Relaxed structures: K(110) on HfO2(101) (tetragonal zirconia structure)

The metal film is strained to fit the substrate, and the learned potential PET-MAD placed it. DFT then relaxed the substrate's upper half and the film's two nearest planes, with the rest of the film rigid.

The interface (36 Hf, 28 K and 72 O atoms), relaxed in r2SCAN+rVV10:
136
Lattice="-6.2853 3.5686 0 -6.2853 -17.843 0 0 0 32.499" pbc="T T F"
O -7.322 -16.245 5.5
O -7.322 -12.677 5.5
O -7.322 -9.108 5.5
O -7.322 -5.54 5.5
O -7.322 -1.971 5.5
O -1.037 -1.971 5.5
O -10.786 -14.319 5.749
O -10.786 -10.75 5.749
O -4.501 -10.75 5.749
O -4.501 -7.182 5.749
O -4.501 -3.613 5.749
O -4.501 -0.045 5.749
Hf -8.534 -14.212 6.448
Hf -11.754 -12.555 6.359
Hf -5.469 -12.555 6.359
Hf -8.534 -10.643 6.448
Hf -5.469 -8.986 6.359
Hf -8.534 -7.074 6.448
Hf -5.469 -5.418 6.359
Hf -8.534 -3.506 6.448
Hf -2.248 -3.506 6.448
Hf -5.469 -1.849 6.359
Hf -2.248 0.063 6.448
Hf -5.469 1.719 6.359
O -9.366 -16.053 7.045
O -9.366 -12.484 7.045
O -9.366 -8.916 7.045
O -9.366 -5.347 7.045
O -3.081 -5.347 7.045
O -3.081 -1.778 7.045
O -6.664 -14.399 7.266
O -6.664 -10.83 7.266
O -6.664 -7.262 7.266
O -6.664 -3.693 7.266
O -6.664 -0.125 7.266
O -0.379 -0.125 7.266
O -11.522 -12.607 8.417
O -5.237 -12.607 8.417
O -5.237 -9.038 8.417
O -5.237 -5.47 8.417
O -5.237 -1.901 8.417
O -5.237 1.667 8.417
O -8.788 -14.274 8.719
O -8.788 -10.706 8.719
O -8.788 -7.137 8.719
O -8.788 -3.569 8.719
O -2.503 -3.569 8.719
O -2.503 0 8.719
Hf -6.492 -14.274 9.303
Hf -9.635 -12.49 9.303
Hf -6.492 -10.706 9.303
Hf -9.635 -8.921 9.303
Hf -3.349 -8.921 9.303
Hf -6.492 -7.137 9.303
Hf -3.349 -5.353 9.303
Hf -6.492 -3.569 9.303
Hf -3.35 -1.784 9.303
Hf -6.492 0 9.303
Hf -0.207 0 9.303
Hf -3.35 1.784 9.303
O -7.373 -12.498 9.784
O -7.364 -8.93 9.892
O -7.359 -5.358 9.928
O -7.36 -1.784 9.928
O -1.067 -1.786 9.861
O -7.344 -16.047 9.953
O -10.928 -14.42 10.207
O -10.89 -10.813 10.195
O -4.617 -10.801 10.193
O -4.62 -7.258 10.176
O -4.643 -3.722 10.168
O -4.636 -0.156 10.205
O -3.179 -9.006 11.344
O -3.201 -5.491 11.335
O -3.164 -2.049 11.332
O -3.183 1.603 11.348
O -9.436 -12.696 11.356
O -9.459 -8.994 11.377
O -6.751 -14.179 11.646
O -6.826 -10.721 11.638
O -6.757 -7.155 11.592
O -6.76 -3.562 11.632
O -6.799 0.021 11.685
O -0.531 0.002 11.664
Hf -7.589 -15.94 12.152
Hf -10.697 -14.295 12.247
Hf -10.773 -10.668 12.233
Hf -4.353 -10.728 12.224
Hf -7.589 -8.873 12.232
Hf -4.411 -7.196 12.224
Hf -7.602 -5.321 12.179
Hf -4.45 -3.642 12.219
Hf -7.649 -1.734 12.219
Hf -1.389 -1.698 12.285
Hf -4.489 -0.017 12.254
Hf -7.674 -12.389 12.381
O -11.631 -12.492 12.845
O -5.312 -8.976 12.871
O -5.366 -5.437 12.884
O -5.316 -1.84 12.912
O -5.259 -12.435 12.958
O -5.297 1.773 12.956
O -8.873 -14.546 13.189
O -8.993 -10.897 13.184
O -2.575 -7.272 13.17
O -8.798 -7.178 13.175
O -2.731 -0.341 13.219
O -2.703 -3.904 13.258
K -3.717 -1.922 15.356
K -2.896 -5.963 15.525
K -5.62 -10.968 15.634
K -9.72 -11.273 15.726
K -7.756 -6.854 15.72
K -5.803 1.92 15.74
K -8.05 -15.077 15.763
K -5.949 -4.336 19.185
K -4.219 -8.458 19.35
K -1.409 -3.903 19.393
K -11.328 -13.566 19.47
K -6.836 -13.061 19.5
K -8.686 -9.012 19.517
K -3.207 0.164 19.451
K -8.322 -15.361 23.263
K -10.118 -11.283 23.263
K -5.629 -10.773 23.263
K -7.424 -6.695 23.263
K -2.935 -6.185 23.263
K -4.731 -2.107 23.263
K -6.527 1.972 23.263
K -11.465 -13.577 27.012
K -6.976 -13.067 27.012
K -8.771 -8.989 27.012
K -4.282 -8.479 27.012
K -6.078 -4.401 27.012
K -1.588 -3.891 27.012
K -3.384 0.187 27.012

The strained film alone (28 K atoms), relaxed in r2SCAN+rVV10:
28
Lattice="-6.2853 3.5686 0 -6.2853 -17.843 0 0 0 32.499" pbc="T T F"
K -2.716 -6.144 15.622
K -4.399 -2.099 15.602
K -8.078 -15.314 15.713
K -9.83 -11.3 15.716
K -5.451 -10.849 15.683
K -7.308 -6.758 15.683
K -6.197 1.985 15.687
K -11.333 -13.572 19.442
K -6.845 -13.065 19.447
K -8.654 -8.988 19.448
K -4.162 -8.465 19.379
K -5.942 -4.38 19.354
K -1.442 -3.89 19.391
K -3.249 0.181 19.415
K -8.322 -15.361 23.263
K -10.118 -11.283 23.263
K -5.629 -10.773 23.263
K -7.424 -6.695 23.263
K -2.935 -6.185 23.263
K -4.731 -2.107 23.263
K -6.527 1.972 23.263
K -11.465 -13.577 27.012
K -6.976 -13.067 27.012
K -8.771 -8.989 27.012
K -4.282 -8.479 27.012
K -6.078 -4.401 27.012
K -1.588 -3.891 27.012
K -3.384 0.187 27.012

The substrate's slab alone (36 Hf and 72 O atoms), relaxed in r2SCAN+rVV10:
108
Lattice="-6.2853 3.5686 0 -6.2853 -17.843 0 0 0 32.499" pbc="T T F"
O -7.322 -16.245 5.5
O -7.322 -12.677 5.5
O -7.322 -9.108 5.5
O -7.322 -5.54 5.5
O -7.322 -1.971 5.5
O -1.037 -1.971 5.5
O -10.786 -14.319 5.749
O -10.786 -10.75 5.749
O -4.501 -10.75 5.749
O -4.501 -7.182 5.749
O -4.501 -3.613 5.749
O -4.501 -0.045 5.749
Hf -8.534 -14.212 6.448
Hf -11.754 -12.555 6.359
Hf -5.469 -12.555 6.359
Hf -8.534 -10.643 6.448
Hf -5.469 -8.986 6.359
Hf -8.534 -7.074 6.448
Hf -5.469 -5.418 6.359
Hf -8.534 -3.506 6.448
Hf -2.248 -3.506 6.448
Hf -5.469 -1.849 6.359
Hf -2.248 0.063 6.448
Hf -5.469 1.719 6.359
O -9.366 -16.053 7.045
O -9.366 -12.484 7.045
O -9.366 -8.916 7.045
O -9.366 -5.347 7.045
O -3.081 -5.347 7.045
O -3.081 -1.778 7.045
O -6.664 -14.399 7.266
O -6.664 -10.83 7.266
O -6.664 -7.262 7.266
O -6.664 -3.693 7.266
O -6.664 -0.125 7.266
O -0.379 -0.125 7.266
O -11.522 -12.607 8.417
O -5.237 -12.607 8.417
O -5.237 -9.038 8.417
O -5.237 -5.47 8.417
O -5.237 -1.901 8.417
O -5.237 1.667 8.417
O -8.788 -14.274 8.719
O -8.788 -10.706 8.719
O -8.788 -7.137 8.719
O -8.788 -3.569 8.719
O -2.503 -3.569 8.719
O -2.503 0 8.719
Hf -6.492 -14.274 9.303
Hf -9.635 -12.49 9.303
Hf -6.492 -10.706 9.303
Hf -9.635 -8.921 9.303
Hf -3.349 -8.921 9.303
Hf -6.492 -7.137 9.303
Hf -3.349 -5.353 9.303
Hf -6.492 -3.569 9.303
Hf -3.35 -1.784 9.303
Hf -6.492 0 9.303
Hf -0.207 0 9.303
Hf -3.35 1.784 9.303
O -7.376 -16.063 9.901
O -7.376 -12.494 9.901
O -7.376 -8.926 9.901
O -7.376 -5.357 9.901
O -7.376 -1.789 9.901
O -1.091 -1.789 9.901
O -10.897 -14.391 10.186
O -10.897 -10.822 10.186
O -4.611 -10.822 10.186
O -4.611 -7.254 10.186
O -4.611 -3.685 10.186
O -4.611 -0.117 10.186
O -9.482 -12.612 11.343
O -9.482 -9.043 11.343
O -3.196 -9.044 11.343
O -3.196 -5.475 11.343
O -3.196 -1.906 11.343
O -3.196 1.662 11.343
O -6.76 -14.275 11.559
O -6.76 -10.707 11.559
O -6.76 -7.138 11.559
O -6.76 -3.57 11.559
O -6.76 -0.001 11.559
O -0.474 -0.001 11.559
Hf -7.607 -16.009 12.152
Hf -10.673 -14.337 12.246
Hf -7.607 -12.44 12.152
Hf -10.673 -10.768 12.246
Hf -4.387 -10.768 12.246
Hf -7.607 -8.871 12.152
Hf -4.387 -7.2 12.246
Hf -7.607 -5.303 12.152
Hf -4.387 -3.631 12.246
Hf -7.607 -1.734 12.152
Hf -1.322 -1.734 12.152
Hf -4.387 -0.062 12.246
O -11.638 -12.535 12.861
O -5.352 -12.535 12.861
O -5.352 -8.967 12.861
O -5.352 -5.398 12.861
O -5.352 -1.83 12.861
O -5.352 1.739 12.861
O -8.81 -14.448 13.096
O -8.81 -10.879 13.096
O -8.81 -7.31 13.096
O -8.81 -3.742 13.096
O -2.524 -3.742 13.096
O -2.524 -0.173 13.096

The strained film alone (28 K atoms), relaxed in r2SCAN+rVV10:
28
Lattice="-6.2853 3.5686 0 -6.2853 -17.843 0 0 0 32.499" pbc="T T F"
K -7.834 -15.527 15.19
K -9.63 -11.449 15.19
K -5.14 -10.939 15.19
K -6.936 -6.861 15.19
K -2.446 -6.351 15.19
K -4.242 -2.272 15.19
K -6.038 1.806 15.19
K -10.977 -13.743 18.939
K -6.487 -13.233 18.939
K -8.283 -9.155 18.939
K -3.793 -8.645 18.939
K -5.589 -4.566 18.939
K -7.385 -0.488 18.939
K -2.896 0.022 18.939
K -7.834 -15.527 22.687
K -9.63 -11.449 22.687
K -5.14 -10.939 22.687
K -6.936 -6.861 22.687
K -2.446 -6.351 22.687
K -4.242 -2.272 22.687
K -6.038 1.806 22.687
K -10.977 -13.743 26.436
K -6.487 -13.233 26.436
K -8.283 -9.155 26.436
K -3.793 -8.645 26.436
K -5.589 -4.566 26.436
K -7.385 -0.488 26.436
K -2.896 0.022 26.436
